Relaxed structures: I-42d ZnSnP2(100) on Fd-3m ZnGa2O4(100)

1 cell of ZnSnP2(100) on 2 of ZnGa2O4(100), with [010] along [011]; the film is strained by +4.5% and +4.3% in the plane and −4.7% along its normal. The learned potential PET-MAD placed the film on the substrate, for up to three pairs of terminations. DFT then relaxed up to 6 Å on each side of the interface, with the rest of the substrate held and the rest of the film rigid, and the same atoms of each slab alone.

The interface (36 Ga, 72 O, 32 P, 16 Sn and 34 Zn atoms), relaxed in r2SCAN+rVV10:
190
Lattice="5.8848 0 0 0 11.7696 0 0 0 56" pbc="T T F"
O 1.332 3.342 7.456
O 1.332 9.227 7.456
O 4.409 5.254 7.844
O 4.409 11.139 7.844
Ga 5.814 4.226 7.927
Ga 5.814 10.111 7.927
Zn 2.412 2.984 8.923
Zn 2.412 8.868 8.923
Ga 4.343 5.882 9.645
Ga 4.343 11.767 9.645
O 5.83 1.241 9.773
O 5.83 7.126 9.773
O 2.846 1.336 9.862
O 0.041 4.487 9.86
O 2.846 7.221 9.862
O 0.041 10.371 9.86
O 2.821 4.586 9.999
O 2.821 10.471 9.999
Ga 1.335 0.024 10.089
Ga 1.335 5.909 10.089
Zn 5.871 2.815 10.926
Zn 5.871 8.7 10.926
O 4.246 0.009 11.805
O 4.246 5.894 11.805
O 1.597 0.03 11.967
Ga 2.969 1.47 11.957
O 1.618 2.926 12.041
O 4.271 2.94 12.041
Ga 2.954 4.426 11.957
O 1.597 5.915 11.967
Ga 2.969 7.355 11.957
O 1.618 8.811 12.041
O 4.271 8.825 12.041
Ga 2.954 10.311 11.957
Zn 5.804 0 13.002
Zn 5.804 5.884 13.002
O 2.942 1.605 13.936
O 2.942 4.279 13.936
O 2.942 7.49 13.936
O 2.942 10.164 13.936
Ga 1.471 2.942 14.031
Ga 4.414 2.942 14.031
Ga 1.471 8.827 14.031
Ga 4.414 8.827 14.031
O 0 1.605 14.126
O 0 4.279 14.126
O 0 7.49 14.126
O 0 10.164 14.126
Zn 2.942 0 15.071
Zn 2.942 5.885 15.071
O 1.337 2.942 16.017
O 4.548 2.942 16.017
O 1.337 8.827 16.017
O 4.548 8.827 16.017
Ga 0 1.471 16.112
Ga 0 4.414 16.112
Ga 0 7.356 16.112
Ga 0 10.298 16.112
O 1.337 0 16.207
O 4.548 0 16.207
O 1.337 5.885 16.207
O 4.548 5.885 16.207
Zn 2.942 2.942 17.152
Zn 2.942 8.827 17.152
O 0 1.337 18.097
O 0 4.548 18.097
O 0 7.222 18.097
O 0 10.433 18.097
Ga 1.471 0 18.192
Ga 4.414 0 18.192
Ga 1.471 5.885 18.192
Ga 4.414 5.885 18.192
O 2.942 1.337 18.287
O 2.942 4.548 18.287
O 2.942 7.222 18.287
O 2.942 10.433 18.287
Zn 0 2.942 19.233
Zn 0 8.827 19.233
O 1.605 0 20.178
O 4.279 0 20.178
O 1.605 5.885 20.178
O 4.279 5.885 20.178
Ga 2.942 1.471 20.273
Ga 2.942 4.414 20.273
Ga 2.942 7.356 20.273
Ga 2.942 10.298 20.273
O 1.605 2.942 20.368
O 4.279 2.942 20.368
O 1.605 8.827 20.368
O 4.279 8.827 20.368
Zn 0 5.861 21.323
Zn 0.002 11.717 21.303
O 2.928 1.62 22.239
Ga 4.392 2.938 22.334
Ga 1.452 2.97 22.342
O 2.933 4.276 22.257
O 2.962 7.505 22.268
Ga 4.457 8.825 22.336
O 2.962 10.149 22.265
O 5.875 1.607 22.363
O 0.039 7.474 22.447
Ga 1.473 8.84 22.357
O 5.845 4.257 22.473
O 0.02 10.15 22.48
Zn 3.026 0.015 23.34
Zn 3.028 5.884 23.386
Ga 0.001 1.383 24.262
O 1.272 2.875 24.311
O 4.606 8.798 24.333
O 4.486 2.849 24.371
Ga 0.03 7.26 24.417
O 1.319 8.791 24.36
O 4.609 0.032 24.454
Ga 5.75 4.353 24.502
O 1.424 5.782 24.547
O 4.617 5.89 24.497
O 1.415 11.763 24.508
Ga 5.821 10.333 24.59
Zn 2.973 8.869 25.282
Zn 2.884 2.807 25.5
O 0.113 4.246 26.42
Ga 1.606 5.435 26.427
Ga 1.797 11.598 26.403
O 0.158 10.752 26.506
O 2.032 1.6 26.759
O 3.083 4.418 26.877
P 0.253 7.201 27.057
P 3.118 9.89 27.266
Sn 4.767 5.167 27.877
Zn 5.054 10.691 28.145
Zn 1.86 2.319 28.51
Sn 1.793 8.316 28.657
P 3.472 0.83 29.505
P 0.393 3.804 29.569
P 3.346 6.637 29.716
P 0.247 9.749 29.967
Sn 4.789 2.345 31.037
Zn 1.826 5.262 30.951
Zn 4.714 8.126 31.072
Sn 1.93 11.266 31.076
P 0.387 6.73 32.242
P 3.198 3.826 32.364
P 3.425 9.682 32.398
P 0.371 0.884 32.525
Zn 1.842 2.364 33.73
Sn 4.784 5.306 33.731
Sn 1.84 8.231 33.733
Zn 4.782 11.175 33.73
P 3.311 0.886 34.933
P 0.475 3.825 35.072
P 0.263 9.714 35.069
P 3.314 6.769 35.207
Sn 4.782 2.347 36.415
Zn 1.84 5.291 36.412
Zn 4.784 8.249 36.412
Sn 1.841 11.19 36.414
P 0.369 6.771 37.615
P 3.205 3.829 37.752
P 3.418 9.71 37.754
P 0.371 0.884 37.89
Zn 1.842 2.364 39.094
Sn 4.784 5.306 39.096
Sn 1.84 8.231 39.097
Zn 4.782 11.175 39.094
P 3.311 0.886 40.297
P 0.475 3.825 40.436
P 0.263 9.714 40.434
P 3.314 6.769 40.572
Sn 4.782 2.347 41.779
Zn 1.84 5.291 41.776
Zn 4.784 8.249 41.776
Sn 1.841 11.19 41.778
P 0.369 6.771 42.98
P 3.205 3.829 43.116
P 3.418 9.71 43.118
P 0.371 0.884 43.254
Zn 4.832 11.173 44.401
Zn 1.853 2.352 44.465
Sn 4.749 5.354 44.458
Sn 1.767 8.245 44.51
P 3.416 0.862 45.526
P 0.358 3.84 45.774
P 0.332 9.857 45.882
P 3.255 6.761 46.067
Zn 4.228 8.904 46.734
Zn 2.148 4.723 46.965
Sn 4.896 2.16 47.175
Sn 2.336 11.047 47.199
P 2.766 3.015 48.495
P 1.287 1.416 48.557

The strained slab of I-42d ZnSnP2(100) alone (32 P, 16 Sn and 16 Zn atoms), relaxed in r2SCAN+rVV10:
64
Lattice="5.8848 0 0 0 11.7696 0 0 0 35.84" pbc="T T F"
P 5.349 7.265 7.11
P 3.818 8.885 7.186
Sn 4.317 5.176 8.518
Sn 1.714 8.04 8.529
Zn 4.446 10.571 8.717
Zn 2.431 3.04 8.923
P 3.384 0.874 9.562
P 0.431 3.957 9.777
P 0.369 9.718 9.909
P 3.19 6.738 10.176
Sn 4.891 2.325 11.127
Zn 4.755 8.248 11.205
Sn 1.881 11.257 11.184
Zn 1.776 5.251 11.299
P 0.336 6.777 12.435
P 3.25 3.76 12.523
P 3.424 9.746 12.545
P 0.378 0.881 12.685
Zn 1.848 2.361 13.889
Sn 4.79 5.302 13.891
Sn 1.847 8.228 13.892
Zn 4.789 11.172 13.889
P 3.317 0.883 15.092
P 0.482 3.822 15.231
P 0.269 9.711 15.229
P 3.32 6.766 15.367
Sn 4.789 2.343 16.575
Zn 1.847 5.287 16.572
Zn 4.79 8.246 16.571
Sn 1.848 11.187 16.573
P 0.375 6.767 17.775
P 3.212 3.826 17.911
P 3.424 9.707 17.913
P 0.378 0.881 18.049
Zn 1.848 2.361 19.254
Sn 4.79 5.302 19.255
Sn 1.847 8.228 19.257
Zn 4.789 11.172 19.254
P 3.317 0.883 20.457
P 0.482 3.822 20.596
P 0.269 9.711 20.593
P 3.32 6.766 20.732
Sn 4.789 2.343 21.939
Zn 1.847 5.287 21.936
Zn 4.79 8.246 21.936
Sn 1.848 11.187 21.938
P 0.375 6.767 23.139
P 3.212 3.826 23.276
P 3.424 9.707 23.278
P 0.378 0.881 23.414
Zn 1.859 2.349 24.624
Sn 4.755 5.351 24.618
Zn 4.839 11.17 24.561
Sn 1.774 8.241 24.669
P 3.422 0.859 25.686
P 0.364 3.837 25.934
P 0.338 9.854 26.042
P 3.261 6.758 26.227
Zn 4.235 8.901 26.893
Zn 2.155 4.72 27.125
Sn 4.903 2.156 27.335
Sn 2.343 11.043 27.359
P 1.294 1.412 28.717
P 2.773 3.012 28.655

The interface (36 Ga, 72 O, 32 P, 16 Sn and 34 Zn atoms), relaxed in r2SCAN+rVV10:
190
Lattice="5.8848 0 0 0 11.7696 0 0 0 56" pbc="T T F"
O 1.43 2.676 7.494
O 4.224 3.878 7.513
O 1.43 8.561 7.494
O 4.224 9.763 7.513
Ga 5.842 3.439 7.857
Ga 5.842 9.324 7.857
Zn 2.922 2.997 8.55
Zn 2.922 8.882 8.55
O 0.058 4.543 9.603
O 0.058 10.428 9.603
O 5.827 1.24 9.652
O 5.827 7.125 9.652
O 2.95 1.308 9.776
Ga 4.431 5.833 9.8
O 2.95 7.192 9.776
Ga 4.431 11.718 9.8
Ga 1.42 0.058 9.854
O 2.896 4.616 9.858
Ga 1.42 5.943 9.854
O 2.896 10.501 9.858
Zn 0.006 2.873 10.781
Zn 0.006 8.758 10.781
O 1.605 0.027 11.788
Ga 2.963 1.48 11.813
Ga 2.927 4.418 11.831
O 1.605 5.912 11.788
O 4.272 5.873 11.759
Ga 2.963 7.365 11.813
Ga 2.927 10.302 11.831
O 4.272 11.758 11.759
O 1.61 2.937 11.91
O 4.279 2.945 11.907
O 1.61 8.822 11.91
O 4.279 8.83 11.907
Zn 5.872 0.001 12.895
Zn 5.872 5.886 12.895
O 2.942 1.605 13.807
O 2.942 4.279 13.807
O 2.942 7.49 13.807
O 2.942 10.164 13.807
Ga 1.471 2.942 13.902
Ga 4.414 2.942 13.902
Ga 1.471 8.827 13.902
Ga 4.414 8.827 13.902
O 0 1.605 13.997
O 0 4.279 13.997
O 0 7.49 13.997
O 0 10.164 13.997
Zn 2.942 0 14.943
Zn 2.942 5.885 14.943
O 1.337 2.942 15.888
O 4.548 2.942 15.888
O 1.337 8.827 15.888
O 4.548 8.827 15.888
Ga 0 1.471 15.983
Ga 0 4.414 15.983
Ga 0 7.356 15.983
Ga 0 10.298 15.983
O 1.337 0 16.078
O 4.548 0 16.078
O 1.337 5.885 16.078
O 4.548 5.885 16.078
Zn 2.942 2.942 17.023
Zn 2.942 8.827 17.023
O 0 1.337 17.969
O 0 4.548 17.969
O 0 7.222 17.969
O 0 10.433 17.969
Ga 1.471 0 18.064
Ga 4.414 0 18.064
Ga 1.471 5.885 18.064
Ga 4.414 5.885 18.064
O 2.942 1.337 18.159
O 2.942 4.548 18.159
O 2.942 7.222 18.159
O 2.942 10.433 18.159
Zn 0 2.942 19.104
Zn 0 8.827 19.104
O 1.605 0 20.049
O 4.279 0 20.049
O 1.605 5.885 20.049
O 4.279 5.885 20.049
Ga 2.942 1.471 20.144
Ga 2.942 4.414 20.144
Ga 2.942 7.356 20.144
Ga 2.942 10.298 20.144
O 1.605 2.942 20.239
O 4.279 2.942 20.239
O 1.605 8.827 20.239
O 4.279 8.827 20.239
Zn 5.88 5.869 21.161
Zn 0.003 11.718 21.18
O 2.954 1.609 22.127
O 2.957 10.168 22.136
O 5.874 1.614 22.238
Ga 1.482 2.931 22.202
Ga 4.393 2.946 22.215
O 2.928 4.286 22.159
O 2.936 7.49 22.157
Ga 1.473 8.839 22.244
Ga 4.457 8.868 22.189
O 0.007 4.239 22.273
O 0.028 7.467 22.264
O 0.053 10.161 22.319
Zn 3.042 0.001 23.281
Zn 2.905 5.91 23.397
Ga 0.024 1.377 24.14
O 4.602 8.826 24.11
O 1.291 2.89 24.178
Ga 5.864 4.382 24.205
O 4.627 5.773 24.236
Ga 5.779 7.255 24.182
O 1.256 8.748 24.242
O 4.675 0.01 24.326
O 4.559 2.889 24.32
O 1.471 0.11 24.496
Ga 5.846 10.275 24.547
O 1.241 5.835 24.676
Zn 2.967 8.989 25.124
Zn 2.93 2.784 25.461
O 3.615 7.387 25.959
Ga 1.965 11.716 26.401
O 2.953 10.179 26.564
O 1.827 3.805 26.662
Ga 1.276 5.527 26.712
O 3.011 1.369 27.006
P 0.01 10.629 26.978
P 2.942 7.071 27.33
Zn 4.428 0.242 28.193
Sn 1.74 9.174 28.235
Zn 2.05 2.78 28.309
Sn 4.94 5.887 28.379
P 0.242 1.62 29.411
P 3.232 4.425 29.656
P 3.293 10.534 29.704
P 0.313 7.561 29.817
Sn 1.694 0.18 31.005
Sn 4.765 3.038 31.048
Zn 1.789 6.014 30.95
Zn 4.691 8.985 31.008
P 3.232 7.492 32.194
P 0.429 4.564 32.345
P 0.163 10.448 32.358
P 3.226 1.608 32.483
Zn 4.699 0.13 33.687
Zn 1.756 3.089 33.687
Sn 4.698 6.03 33.689
Sn 1.757 8.956 33.691
P 0.286 1.61 34.891
P 3.122 4.55 35.029
P 3.334 10.439 35.027
P 0.283 7.493 35.165
Sn 1.756 0.145 36.371
Sn 4.699 3.071 36.373
Zn 1.757 6.015 36.37
Zn 4.698 8.973 36.37
P 3.228 7.495 37.573
P 0.392 4.554 37.709
P 0.179 10.434 37.712
P 3.226 1.608 37.847
Zn 4.699 0.13 39.052
Zn 1.756 3.089 39.052
Sn 4.698 6.03 39.053
Sn 1.757 8.956 39.055
P 0.286 1.61 40.255
P 3.122 4.55 40.394
P 3.334 10.439 40.391
P 0.283 7.493 40.53
Sn 1.756 0.145 41.736
Sn 4.699 3.071 41.737
Zn 1.757 6.015 41.734
Zn 4.698 8.973 41.734
P 3.228 7.495 42.937
P 0.392 4.554 43.074
P 0.179 10.434 43.076
P 3.226 1.608 43.212
Zn 4.65 0.128 44.359
Zn 1.745 3.076 44.422
Sn 4.733 6.079 44.416
Sn 1.83 8.969 44.467
P 0.182 1.586 45.484
P 3.24 4.564 45.732
P 3.266 10.581 45.84
P 0.343 7.485 46.025
Zn 5.254 9.629 46.691
Zn 1.449 5.447 46.923
Sn 4.585 2.884 47.133
Sn 1.261 0.001 47.157
P 2.31 2.14 48.515
P 0.831 3.739 48.453
